Relaxed surfaces of TiAl3 (I4/mmm)

Miller indices refer to the conventional cell with roughly a = 3.8 Å, c = 8.6 Å. A slab's termination, or an adsorbate's site, needn't be the most stable one. Unless it was free, the lattice is the bulk crystal's, which may come from another functional.

A (112) slab (21 Al and 7 Ti atoms), relaxed in r2SCAN:
28
Lattice="5.0633 0 0 0 5.4078 0 0 0 28.4165" pbc="T T F"
Al 1.592 0 7.242
Al 4.009 1.397 7.347
Al 4.009 4.011 7.347
Ti 1.433 2.704 7.432
Ti 0.021 0 9.586
Al 2.538 1.356 9.624
Al 2.538 4.052 9.624
Al 5.045 2.704 9.669
Al 3.629 0 11.91
Al 1.093 1.354 11.921
Ti 3.621 2.704 11.938
Al 1.093 4.054 11.921
Ti 2.175 0 14.208
Al 4.707 1.353 14.208
Al 2.175 2.704 14.208
Al 4.707 4.055 14.208
Al 0.722 0 16.506
Al 3.258 1.354 16.496
Ti 0.73 2.704 16.478
Al 3.258 4.054 16.496
Al 4.369 2.704 18.748
Ti 4.33 0 18.831
Al 1.813 1.356 18.793
Al 1.813 4.052 18.793
Ti 2.918 2.704 20.984
Al 0.341 1.397 21.069
Al 0.341 4.011 21.069
Al 2.759 0 21.175

A (101) slab (24 Al and 8 Ti atoms), relaxed in r2SCAN:
32
Lattice="5.0633 0 0 -2.1754 7.0816 0 0 0 28.666" pbc="T T F"
Al 1.803 5.467 7.482
Al 2.56 3.08 8.222
Al -1.042 6.624 8.246
Ti 3.593 0.58 9.09
Ti -0.01 4.161 9.087
Al 1.06 1.631 9.913
Al 2.545 5.156 10.021
Al 3.621 2.654 10.815
Al -0.012 6.199 10.853
Al 4.711 0.157 11.708
Al 1.08 3.677 11.712
Ti 2.182 1.183 12.571
Ti -1.446 4.71 12.586
Al -0.358 2.21 13.462
Al 1.092 5.75 13.461
Al 2.17 3.243 14.335
Al -1.439 6.783 14.331
Al 3.264 0.734 15.204
Al -0.36 4.276 15.205
Ti 0.725 1.761 16.095
Ti 2.178 5.316 16.08
Al 3.259 2.787 16.958
Al -0.349 6.349 16.954
Al 0.743 3.826 17.813
Al 4.349 0.29 17.851
Al 3.25 4.87 18.645
Al 1.847 1.313 18.753
Ti -0.686 2.364 19.576
Ti 0.741 5.865 19.579
Al 1.773 3.402 20.42
Al -1.829 6.945 20.444
Al -1.071 4.559 21.184

A (001) slab (12 Al and 4 Ti atoms), relaxed in r2SCAN with the first 8 atoms held:
16
Lattice="3.8239 0 0 0 3.8239 0 0 0 29.6829" pbc="T T F"
Al 0 0 11.631
Ti 1.912 1.912 11.631
Al 1.912 0 13.771
Al 0 1.912 13.771
Ti 0 0 15.912
Al 1.912 1.912 15.912
Al 1.912 0 18.052
Al 0 1.912 18.052
Al 1.912 1.912 7.331
Ti 0 0 7.368
Al 1.912 0 9.476
Al 0 1.912 9.476
Al 0 0 20.104
Ti 1.912 1.912 20.213
Al 1.912 0 22.2
Al 0 1.912 22.2

A (110) slab (36 Al and 12 Ti atoms), relaxed in r2SCAN:
48
Lattice="5.4078 0 0 0 8.5617 0 0 0 30.9235" pbc="T T F"
Al 1.352 6.421 7.465
Al 4.056 6.421 7.465
Al 0 4.294 8.623
Al 2.704 8.549 8.623
Ti 2.704 4.341 8.743
Ti 0 8.502 8.743
Al 1.352 2.14 9.923
Al 4.056 2.14 9.923
Al 1.352 6.421 10.114
Al 4.056 6.421 10.114
Al 0 0.035 11.4
Ti 2.704 0.007 11.434
Al 2.704 4.246 11.4
Ti 0 4.274 11.434
Al 1.352 2.14 12.723
Al 4.056 2.14 12.723
Al 1.352 6.421 12.787
Al 4.056 6.421 12.787
Ti 0 0.004 14.097
Al 2.704 0.008 14.118
Al 0 4.273 14.118
Ti 2.704 4.277 14.097
Al 1.352 2.14 15.446
Al 4.056 2.14 15.446
Al 1.352 6.421 15.477
Al 4.056 6.421 15.477
Ti 0 4.285 16.827
Al 2.704 4.288 16.805
Al 0 8.554 16.805
Ti 2.704 8.558 16.827
Al 1.352 2.14 18.137
Al 4.056 2.14 18.137
Al 1.352 6.421 18.201
Al 4.056 6.421 18.201
Al 0 4.316 19.523
Ti 2.704 4.288 19.49
Al 2.704 8.526 19.523
Ti 0 8.555 19.49
Al 1.352 2.14 20.809
Al 4.056 2.14 20.809
Al 1.352 6.421 21.001
Al 4.056 6.421 21.001
Ti 2.704 0.06 22.181
Ti 0 4.221 22.181
Al 0 0.013 22.3
Al 2.704 4.268 22.3
Al 1.352 2.14 23.459
Al 4.056 2.14 23.459
